Relaxed structures: NiV2F12

Sheets with different numbers of (001) layers were taken from layered NiV2F12, stacked as in the bulk. Indices refer to the conventional cell of the ordered crystal (P-1). Each sheet stands free in vacuum, and its atoms and in-plane lattice relaxed.

A sheet of NiV2F12 (P-1), 1 layer, spin-polarized, relaxed in r2SCAN+rVV10:
15
Lattice="4.7868 0.0043 0 -2.3483 4.5829 0 0 0 20.0717" pbc="T T F"
F -0.783 2.346 6.549
F 0.756 4.264 7.096
F 1.471 1.908 7.672
V 0.093 2.906 7.907
F -1.392 3.873 8.459
F -0.607 1.549 8.977
F 0.852 3.557 9.494
Ni 0 0 10.036
F 1.586 1.03 10.578
F 3.046 3.038 11.095
F 3.83 0.714 11.612
V 2.345 1.682 12.165
F 0.968 2.679 12.4
F 1.683 0.323 12.976
F 3.221 2.241 13.523

A sheet of NiV2F12 (P-1), 1 layer, spin-polarized, relaxed in rVV10:
15
Lattice="4.8824 0.0028 0 -2.3967 4.6386 0 0 0 20.0717" pbc="T T F"
F -0.812 2.38 6.499
F 0.748 4.334 7.039
F 1.488 1.943 7.603
V 0.092 2.95 7.867
F -1.416 3.929 8.444
F -0.609 1.569 8.962
F 0.879 3.605 9.476
Ni 0 0 10.036
F 1.607 1.037 10.595
F 3.095 3.072 11.11
F 3.902 0.713 11.628
V 2.394 1.691 12.205
F 0.997 2.699 12.468
F 1.738 0.307 13.032
F 3.298 2.261 13.573

A sheet of NiV2F12 (P-1), 2 layers, spin-polarized, relaxed in r2SCAN+rVV10:
30
Lattice="4.7895 0.0005 0 -2.3531 4.5858 0 0 0 28.2593" pbc="T T F"
F -0.785 2.338 6.625
F 0.751 4.258 7.176
F 1.468 1.901 7.746
V 0.09 2.897 7.984
F -1.397 3.862 8.537
F -0.61 1.538 9.053
F 0.849 3.545 9.573
Ni 2.437 4.577 10.111
F 1.595 1.017 10.637
F 3.043 3.027 11.17
F 3.838 0.706 11.686
V 2.343 1.666 12.23
F 0.955 2.646 12.461
F 1.694 0.288 13.024
F 3.206 2.232 13.597
F 1.716 4.38 14.662
F 0.791 1.738 15.235
F -0.823 3.966 15.798
V 0.142 0.36 16.029
F 3.437 1.32 16.573
F 1.878 3.585 17.089
F 0.89 1.009 17.622
Ni 2.485 2.035 18.149
F -0.717 3.067 18.686
F 3.095 0.488 19.207
F 1.529 2.75 19.723
V 0.042 3.715 20.275
F 1.017 0.125 20.513
F -0.619 2.353 21.083
F 0.917 4.273 21.634

A sheet of NiV2F12 (P-1), 2 layers, spin-polarized, relaxed in rVV10:
30
Lattice="4.8827 -0.0008 0 -2.4001 4.6381 0 0 0 28.2593" pbc="T T F"
F -0.832 2.406 6.49
F 0.724 4.362 7.035
F 1.468 1.969 7.594
V 0.071 2.974 7.859
F -1.44 3.951 8.434
F -0.63 1.593 8.954
F 0.857 3.625 9.471
Ni 4.866 0.023 10.026
F 1.599 1.057 10.569
F 3.074 3.093 11.105
F 3.892 0.735 11.618
V 2.373 1.705 12.186
F 0.968 2.696 12.447
F 1.727 0.301 12.993
F 3.266 2.271 13.566
F 1.749 4.414 14.693
F 0.806 1.746 15.267
F -0.835 3.99 15.812
V 0.159 0.343 16.073
F 3.524 1.312 16.641
F 1.941 3.592 17.154
F 0.934 0.991 17.691
Ni 2.55 2.024 18.233
F -0.724 3.061 18.788
F 3.163 0.455 19.306
F 1.573 2.735 19.825
V 0.062 3.711 20.4
F 1.065 0.079 20.665
F -0.592 2.324 21.224
F 0.965 4.28 21.769
